Relaxed surfaces of Mn3Se2S4 (P21/c)

Miller indices refer to the conventional cell with roughly a = 18.6 Å, b = 6.2 Å, c = 6.2 Å, beta = 90.0°. A slab's termination, or an adsorbate's site, needn't be the most stable one. Unless it was free, the lattice is the bulk crystal's, which may come from another functional.

A (010) slab (48 Mn, 64 S and 32 Se atoms), relaxed in r2SCAN:
144
Lattice="6.1869 0 0 -0.2281 37.1602 0 0 0 24.876" pbc="T T F"
Se 2.406 2.337 6.861
Se 2.321 14.591 6.89
Se 2.292 20.917 6.861
Se 2.207 33.171 6.89
S 2.396 8.63 7.246
S 0.572 17.861 7.239
S 2.282 27.21 7.246
S 0.458 36.442 7.239
S 0.668 5.577 7.264
S 0.565 11.585 7.281
S 0.554 24.157 7.264
S 0.451 30.165 7.281
Mn 0.11 3.117 7.824
Mn 0.028 15.425 7.821
Mn -0.004 21.697 7.824
Mn -0.086 34.005 7.821
Mn 2.982 0.05 7.997
Mn 2.947 6.351 8.028
Mn 0.033 9.292 8.047
Mn 2.868 18.63 7.997
Mn 2.833 24.931 8.028
Mn -0.081 27.872 8.047
Mn 2.901 12.292 8.052
Mn 2.787 30.872 8.052
Se 3.776 3.788 8.178
Se 3.687 16.077 8.171
Se 3.662 22.368 8.178
Se 3.573 34.657 8.171
S 5.589 0.567 8.32
S 5.474 19.147 8.32
S 5.553 6.829 8.359
S 3.658 9.872 8.381
S 5.494 12.89 8.362
S 5.438 25.409 8.359
S 3.544 28.453 8.381
S 5.38 31.47 8.362
Se 0.677 3.865 10.22
Se 0.601 16.167 10.218
Se 0.563 22.445 10.22
Se 0.487 34.747 10.218
S 2.485 0.67 10.328
S 2.393 12.993 10.347
S 2.371 19.25 10.328
S 2.279 31.574 10.347
S 2.454 6.909 10.369
S 0.588 9.923 10.378
S 2.34 25.489 10.369
S 0.474 28.503 10.378
Mn 6.129 0.054 10.81
Mn 3.136 3.2 10.781
Mn 6.066 12.343 10.806
Mn 3.065 15.544 10.79
Mn 6.015 18.634 10.81
Mn 3.022 21.78 10.781
Mn 5.952 30.923 10.806
Mn 2.951 34.124 10.79
Mn 6.091 6.356 10.868
Mn 3.079 9.366 10.883
Mn 5.977 24.936 10.868
Mn 2.965 27.946 10.883
S 3.683 5.67 11.533
S 3.628 11.779 11.532
S 3.593 18.006 11.504
S 3.569 24.25 11.533
S 3.514 30.359 11.532
S 3.479 36.586 11.504
Se 5.519 2.495 11.603
S 5.532 8.735 11.571
Se 5.439 14.808 11.604
Se 5.405 21.075 11.603
S 5.418 27.315 11.571
Se 5.325 33.388 11.604
Se 2.425 2.495 13.273
S 0.589 5.67 13.343
S 2.439 8.735 13.304
S 0.534 11.779 13.344
Se 2.345 14.808 13.272
Se 2.311 21.075 13.273
S 0.475 24.25 13.343
S 2.324 27.315 13.304
S 0.42 30.359 13.344
Se 2.231 33.388 13.272
S 0.5 18.006 13.372
S 0.386 36.586 13.372
Mn 2.997 6.356 14.008
Mn -0.015 9.366 13.993
Mn 2.883 24.936 14.008
Mn -0.129 27.946 13.993
Mn 3.035 0.054 14.066
Mn 0.043 3.2 14.095
Mn 2.972 12.343 14.07
Mn -0.029 15.544 14.086
Mn 2.921 18.634 14.066
Mn -0.071 21.78 14.095
Mn 2.858 30.923 14.07
Mn -0.143 34.124 14.086
S 5.578 0.67 14.548
S 5.548 6.909 14.507
S 3.681 9.923 14.498
S 5.486 12.993 14.529
S 5.464 19.25 14.548
S 5.434 25.489 14.507
S 3.567 28.503 14.498
S 5.372 31.574 14.529
Se 3.771 3.865 14.656
Se 3.695 16.167 14.658
Se 3.657 22.445 14.656
Se 3.581 34.747 14.658
S 2.459 6.829 16.517
S 0.564 9.872 16.495
S 2.4 12.89 16.514
S 2.345 25.409 16.517
S 0.45 28.453 16.495
S 2.286 31.47 16.514
S 2.495 0.567 16.556
S 2.381 19.147 16.556
Se 0.682 3.788 16.698
Se 0.594 16.077 16.705
Se 0.568 22.368 16.698
Se 0.48 34.657 16.705
Mn 6.041 6.351 16.848
Mn 3.127 9.292 16.829
Mn 5.994 12.292 16.824
Mn 5.927 24.931 16.848
Mn 3.013 27.872 16.829
Mn 5.88 30.872 16.824
Mn 6.075 0.05 16.879
Mn 5.961 18.63 16.879
Mn 3.203 3.117 17.052
Mn 3.122 15.425 17.055
Mn 3.089 21.697 17.052
Mn 3.008 34.005 17.055
S 3.762 5.577 17.612
S 5.49 8.63 17.63
S 3.659 11.585 17.595
S 3.665 17.861 17.637
S 3.648 24.157 17.612
S 5.375 27.21 17.63
S 3.545 30.165 17.595
S 3.551 36.442 17.637
Se 5.5 2.337 18.015
Se 5.415 14.591 17.986
Se 5.386 20.917 18.015
Se 5.3 33.171 17.986

A (100) slab (24 Mn, 32 S and 16 Se atoms), relaxed in r2SCAN with the first 52 atoms held:
72
Lattice="6.1738 0 0 0 6.1869 0 0 0 49.5912" pbc="T T F"
S 5.563 2.442 11.562
S 3.698 5.535 11.562
S 2.461 2.423 13.404
S 0.626 5.517 13.404
Mn 0.015 3.023 13.981
Mn 3.072 6.117 13.981
S 5.56 0.567 14.555
S 3.701 3.66 14.555
S 2.488 0.549 16.399
S 0.599 3.642 16.399
Mn 3.133 3.041 16.936
Mn 6.127 6.135 16.936
S 5.55 2.424 17.596
S 3.711 5.518 17.596
Se 2.423 2.334 19.406
Se 0.664 5.427 19.406
Mn 0.019 3.007 20.139
Mn 3.068 6.1 20.139
Se 5.514 0.6 20.816
Se 3.746 3.693 20.816
S 2.478 0.5 22.669
S 0.609 3.593 22.669
Mn 3.1 2.97 23.27
Mn 6.161 6.063 23.27
S 5.554 2.378 23.871
S 3.707 5.472 23.871
Se 2.419 2.272 25.72
Se 0.668 5.366 25.72
Mn 6.171 2.938 26.405
Mn 3.089 6.032 26.405
Se 5.519 0.539 27.13
Se 3.742 3.632 27.13
S 2.476 0.454 28.945
S 0.611 3.547 28.945
Mn 3.069 2.894 29.605
Mn 0.017 5.987 29.605
S 5.563 2.328 30.142
S 3.698 5.421 30.142
S 2.461 2.309 31.984
S 0.626 5.403 31.984
Mn 0.015 2.909 32.561
Mn 3.072 6.003 32.561
S 5.56 0.453 33.135
S 3.701 3.546 33.135
S 2.488 0.435 34.979
S 0.599 3.528 34.979
Mn 3.133 2.927 35.516
Mn 6.127 6.021 35.516
S 5.55 2.31 36.176
S 3.711 5.404 36.176
Se 2.423 2.22 37.986
Se 0.664 5.313 37.986
Se 2.421 2.251 7.023
Se 0.668 5.343 7.018
Mn 0.166 3.051 8.067
Mn 2.921 6.144 8.067
Se 5.516 0.57 8.409
Se 3.747 3.666 8.413
S 2.441 0.582 10.421
S 0.645 3.676 10.421
Mn 3.123 3.035 10.974
Mn 6.138 6.128 10.974
Mn 0.05 2.915 38.78
Mn 3.032 6.012 38.795
Se 5.511 0.493 39.386
Se 3.749 3.587 39.386
S 2.464 0.315 41.403
S 0.615 3.407 41.404
Mn 3.17 2.813 41.771
Mn 6.083 5.905 41.772
S 5.506 2.105 42.465
S 3.747 5.2 42.464

A (10-1) slab (48 Mn, 64 S and 32 Se atoms), relaxed in r2SCAN with the first 54 atoms held:
144
Lattice="6.1738 0 0 0 39.0947 0 0 0 25.8054" pbc="T T F"
Mn 3.089 16.58 10.773
Mn 3.089 36.128 10.773
Mn 3.133 6.963 10.872
Mn 3.133 26.51 10.872
S 3.707 19.163 11.028
S 3.707 38.71 11.028
Se 5.519 15.675 11.207
Se 5.519 35.223 11.207
S 2.461 10.512 11.382
S 2.461 30.059 11.382
S 0.599 7.286 11.61
S 0.599 26.833 11.61
Mn 6.161 0.003 11.777
Mn 0.015 9.777 11.773
Mn 6.161 19.55 11.777
Mn 0.015 29.324 11.773
S 5.563 12.257 11.972
S 5.563 31.804 11.972
S 3.701 9.033 12.2
S 3.701 28.581 12.2
Se 0.664 3.874 12.373
Se 0.664 23.421 12.373
S 2.478 0.38 12.556
S 2.478 19.928 12.556
Mn 3.069 12.592 12.677
Mn 3.069 32.139 12.677
Mn 3.068 2.967 12.785
Mn 3.068 22.515 12.785
S 3.711 5.566 13.021
S 3.711 25.113 13.021
Se 5.514 2.111 13.227
Se 5.514 21.658 13.227
Se 2.419 16.477 13.293
Se 2.419 36.024 13.293
S 0.611 13.016 13.503
S 0.611 32.563 13.503
Mn 6.171 15.619 13.713
Mn 6.171 35.167 13.713
Mn 6.127 6.002 13.812
Mn 6.127 25.549 13.812
S 5.554 18.202 13.968
S 5.554 37.749 13.968
Se 3.742 14.714 14.147
Se 3.742 34.261 14.147
S 0.626 9.551 14.322
S 0.626 29.098 14.322
S 2.488 6.325 14.55
S 2.488 25.872 14.55
Mn 3.072 8.816 14.713
Mn 3.1 18.589 14.717
Mn 3.072 28.363 14.713
Mn 3.1 38.136 14.717
S 3.698 11.296 14.912
S 3.698 30.843 14.912
Se 0.498 5.857 7.069
Se 0.498 25.404 7.069
S 3.92 7.76 7.232
S 3.92 27.308 7.232
Se 2.281 18.639 7.497
Se 2.281 38.187 7.497
S 0.306 15.526 7.711
S 0.306 35.074 7.711
Se 3.769 16.847 8.067
Mn 6.094 17.687 8.053
Se 3.769 36.394 8.067
Mn 6.094 37.234 8.053
S 5.455 0.482 8.172
Mn 6.075 7.89 8.22
S 5.455 20.03 8.172
Mn 6.075 27.437 8.22
S 0.792 11.543 8.478
S 0.792 31.09 8.478
Se 1.987 4.899 8.712
S 2.628 8.482 8.668
Se 1.987 24.447 8.712
S 2.628 28.03 8.668
Mn 3.12 10.848 9.05
S 3.744 13.174 9.042
Mn 3.12 30.395 9.05
S 3.744 32.722 9.042
Mn 3.078 0.944 9.072
Mn 3.078 20.491 9.072
S 5.625 10.113 9.22
S 5.625 29.661 9.22
Mn 0.102 13.834 9.415
Mn 0.102 33.382 9.415
S 0.609 1.396 9.536
S 0.609 20.944 9.536
Mn 6.109 3.923 9.801
Mn 6.109 23.47 9.801
Se 3.729 3.148 10.179
S 5.469 6.495 10.18
Se 3.729 22.695 10.179
S 5.469 26.043 10.18
S 2.529 13.981 10.547
Se 0.673 17.479 10.467
S 2.529 33.528 10.547
Se 0.673 37.027 10.467
S 5.519 8.069 15.004
S 5.519 27.616 15.004
Se 2.629 3.082 15.508
Se 2.629 22.63 15.508
S 0.998 0.064 15.589
S 0.998 19.611 15.589
Mn 6.147 11.781 15.825
Mn 6.147 31.329 15.825
S 5.615 4.737 16.186
S 5.615 24.285 16.186
Se 0.485 15.619 16.286
Se 0.485 35.166 16.286
Se 3.924 1.265 16.391
Mn 0.247 2.342 16.418
Mn 5.701 18.056 16.368
Se 3.924 20.813 16.391
Mn 0.247 21.889 16.418
Mn 5.701 37.603 16.368
Mn 2.935 14.856 16.633
Mn 2.935 34.403 16.633
Mn 3.138 5.35 16.695
Mn 3.138 24.897 16.695
S 3.477 17.425 16.897
S 3.477 36.972 16.897
Mn 3.478 11.006 17.128
Mn 3.478 30.553 17.128
S 2.009 12.707 17.227
S 2.009 32.254 17.227
S 2.441 8.73 17.264
Se 5.201 14.041 17.314
S 2.441 28.278 17.264
Se 5.201 33.588 17.314
Mn 6.099 8.095 17.399
Mn 6.099 27.642 17.399
S 0.748 5.727 17.494
S 0.748 25.274 17.494
Mn 2.177 19.381 17.553
Mn 2.177 38.928 17.553
S 5.578 10.381 17.774
S 5.578 29.928 17.774
S 3.787 7.298 18.016
S 3.787 26.846 18.016
S 0.324 18.453 18.45
S 0.324 38.001 18.45
Se 1.14 1.62 18.742
Se 1.14 21.167 18.742

A (302) slab (48 Mn, 64 S and 32 Se atoms, net moment 3.6 μB), relaxed in r2SCAN with the first 44 atoms held:
144
Lattice="6.1738 0 0 0 41.6402 0 0 0 26.2338" pbc="T T F"
S 0.626 0.296 10.944
S 2.461 21.116 10.944
Mn 3.072 0.052 11.74
Mn 6.171 6.955 11.749
Mn 3.068 13.973 11.743
Mn 0.015 20.872 11.74
Mn 3.089 27.775 11.749
Mn 0.019 34.793 11.743
S 3.701 20.647 12.568
S 5.56 41.467 12.568
Se 3.742 6.62 12.695
Se 5.514 13.679 12.661
Se 5.519 27.44 12.695
Se 3.746 34.499 12.661
S 5.55 17.375 12.837
S 3.711 38.196 12.837
S 5.563 3.344 12.89
S 3.707 10.359 12.866
S 3.698 24.165 12.89
S 5.554 31.179 12.866
Mn 6.161 11.162 13.123
Mn 3.133 18.243 13.089
Mn 3.1 31.982 13.123
Mn 6.127 39.063 13.089
Mn 3.069 4.079 13.153
Mn 0.017 24.899 13.153
S 0.611 4.962 13.438
S 2.478 11.98 13.408
S 0.599 18.993 13.383
S 2.476 25.782 13.438
S 0.609 32.8 13.408
S 2.488 39.813 13.383
Se 0.668 8.661 13.606
Se 2.423 15.72 13.572
Se 2.419 29.481 13.606
Se 0.664 36.54 13.572
S 2.461 1.692 13.705
S 0.626 22.512 13.705
Mn 0.015 1.447 14.501
Mn 3.089 8.35 14.509
Mn 0.019 15.369 14.504
Mn 3.072 22.268 14.501
Mn 6.171 29.17 14.509
Mn 3.068 36.189 14.504
Se 3.377 3.55 7.162
Se 6.109 10.732 7.155
Se 5.883 24.371 7.162
Se 3.152 31.552 7.155
S 5.357 0.511 7.617
S 3.874 7.615 7.564
S 3.903 21.331 7.617
S 5.387 28.435 7.564
S 0.633 2.046 7.851
S 2.454 22.866 7.851
Mn 2.982 1.387 7.994
Se 0.642 6 7.953
Mn 0.069 8.458 7.973
S 2.47 9.117 7.992
Mn 0.105 22.207 7.994
Se 2.445 26.82 7.953
Mn 3.018 29.278 7.973
S 0.617 29.937 7.992
S 0.72 19.896 8.254
S 2.367 40.716 8.254
Mn 3.114 5.457 8.799
Mn 6.147 26.277 8.799
Mn 5.817 12.064 9.158
Mn 3.141 19.616 9.155
Mn 3.444 32.884 9.158
Mn 6.12 40.436 9.155
Se 3.434 12.314 9.736
Se 5.827 33.134 9.736
Se 5.562 5.272 9.823
S 5.618 19.19 9.764
Se 3.699 26.092 9.823
S 3.643 40.01 9.764
S 3.807 15.983 10.138
S 5.454 36.803 10.138
S 3.717 1.997 10.254
Mn 0.083 2.718 10.267
S 5.515 8.944 10.306
S 5.544 22.817 10.254
Mn 3.004 23.538 10.267
S 3.746 29.764 10.306
Mn 3.079 9.884 10.4
Mn 0.008 30.704 10.4
Mn 6.119 16.821 10.528
S 2.502 17.582 10.543
Mn 3.142 37.641 10.528
S 0.585 38.402 10.543
S 2.483 3.619 10.739
Se 0.593 14.237 10.693
S 0.604 24.439 10.739
Se 2.494 35.057 10.693
Se 2.446 7.256 10.821
S 0.604 10.536 10.811
Se 0.64 28.076 10.821
S 2.483 31.356 10.811
S 3.697 1.041 15.25
S 5.564 21.861 15.25
S 3.748 18.787 15.414
S 5.513 39.607 15.414
Se 3.665 15.088 15.523
Se 5.596 35.908 15.523
S 5.502 11.8 15.565
S 3.758 32.62 15.565
S 3.519 4.623 15.698
Mn 2.956 12.397 15.734
S 5.742 25.443 15.698
Mn 0.131 33.217 15.734
Mn 6.095 5.378 15.769
Mn 3.165 26.199 15.769
Mn 0.364 9.538 15.866
Mn 0.008 19.401 15.939
Mn 2.723 30.358 15.866
Mn 3.079 40.221 15.939
S 0.681 13.346 16.025
S 2.47 20.344 15.957
S 2.406 34.166 16.025
S 0.617 41.164 15.957
S 2.191 6.178 16.145
S 0.896 26.998 16.145
Se 5.097 7.646 16.194
Se 4.164 28.466 16.194
S 0.47 3.051 16.518
Se 2.617 10.052 16.542
Se 0.374 16.943 16.51
S 2.617 23.871 16.518
Se 0.47 30.872 16.542
Se 2.713 37.763 16.51
Mn 2.779 17.176 17.011
Mn 0.308 37.997 17.011
Mn 3.012 2.544 17.071
Mn 0.075 23.364 17.071
S 5.379 2.321 18.025
S 3.881 23.141 18.025
Mn 3.241 20.803 18.255
Mn 6.02 41.623 18.255
S 5.632 20.119 18.351
S 3.628 40.939 18.351
S 2.21 0.835 18.637
S 0.876 21.655 18.637
Se 2.975 18.516 19.034
Se 0.112 39.336 19.034
